Relaxed crystal structures

La5P4Br (I4/m), relaxed in r2SCAN+rVV10:
{"group": "I4/m", "cell": {"a": 9.567, "c": 6.046}, "sites": [["La", "2a", 0, 0, 0], ["La", "8h", 0.1854, 0.3938, 0], ["P", "8h", 0.1025, 0.7037, 0], ["Br", "2b", 0, 0, 0.5]]}

La5Si3Br (P63/mcm), relaxed in r2SCAN+rVV10:
{"group": "P6_3/mcm", "cell": {"a": 9.206, "c": 6.846}, "sites": [["La", "4d", "1/3", "2/3", 0], ["La", "6g", 0.2766, 0, 0.25], ["Si", "6g", 0.6151, 0, 0.25], ["Br", "2b", 0, 0, 0]]}

La2H4Br (R-3m), relaxed in r2SCAN+rVV10:
{"group": "R-3m", "cell": {"a": 4.006, "c": 24.041}, "sites": [["La", "6c", 0, 0, 0.2342], ["H", "6c", 0, 0, 0.1356], ["H", "6c", 0, 0, 0.4205], ["Br", "3a", 0, 0, 0]]}

La2CBr (R-3m), relaxed in r2SCAN+rVV10:
{"group": "R-3m", "cell": {"a": 3.874, "c": 22.786}, "sites": [["La", "6c", 0, 0, 0.2288], ["C", "3b", 0, 0, 0.5], ["Br", "3a", 0, 0, 0]]}

La2O2Br (I4/mmm), relaxed in r2SCAN+rVV10:
{"group": "I4/mmm", "cell": {"a": 4.197, "c": 12.262}, "sites": [["La", "4e", 0, 0, 0.3432], ["O", "4d", 0, 0.5, 0.25], ["Br", "2a", 0, 0, 0]]}

LaSBr (Pnma), relaxed in r2SCAN+rVV10:
{"group": "Pnma", "cell": {"a": 7.868, "b": 4.599, "c": 8.675}, "sites": [["La", "4c", 0.2904, 0.25, 0.1141], ["S", "4c", 0.1502, 0.25, 0.426], ["Br", "4c", 0.0252, 0.25, 0.8371]]}

La3S4Br (Pnma), relaxed in r2SCAN+rVV10:
{"group": "Pnma", "cell": {"a": 12.798, "b": 8.5, "c": 7.596}, "sites": [["La", "8d", 0.1951, 0.9998, 0.0171], ["La", "4c", 0.0049, 0.25, 0.5501], ["S", "8d", 0.3973, 0.029, 0.1694], ["S", "4c", 0.1891, 0.25, 0.3176], ["S", "4c", 0.2901, 0.25, 0.7999], ["Br", "4c", 0.5023, 0.25, 0.5282]]}

La13P12Br3 (I4/m), relaxed in r2SCAN+rVV10:
{"group": "I4/m", "cell": {"a": 9.693, "c": 17.957}, "sites": [["La", "2a", 0, 0, 0], ["La", "8h", 0.1902, 0.3948, 0], ["La", "16i", 0.1835, 0.3839, 0.331], ["P", "8h", 0.1043, 0.7052, 0], ["P", "16i", 0.1119, 0.6784, 0.3352], ["Br", "4e", 0, 0, 0.1703], ["Br", "2b", 0, 0, 0.5]]}

La14P12Br3 (I4/m), relaxed in r2SCAN+rVV10:
{"group": "I4/m", "cell": {"a": 9.621, "c": 17.996}, "sites": [["La", "4e", 0, 0, 0.3297], ["La", "8h", 0.1834, 0.384, 0], ["La", "16i", 0.1863, 0.394, 0.3352], ["P", "8h", 0.1097, 0.6823, 0], ["P", "16i", 0.103, 0.7046, 0.3322], ["Br", "4e", 0, 0, 0.1585], ["Br", "2b", 0, 0, 0.5]]}

La2NBr (R-3m), relaxed in r2SCAN+rVV10:
{"group": "R-3m", "cell": {"a": 3.786, "c": 22.293}, "sites": [["La", "6c", 0, 0, 0.2271], ["N", "3b", 0, 0, 0.5], ["Br", "3a", 0, 0, 0]]}
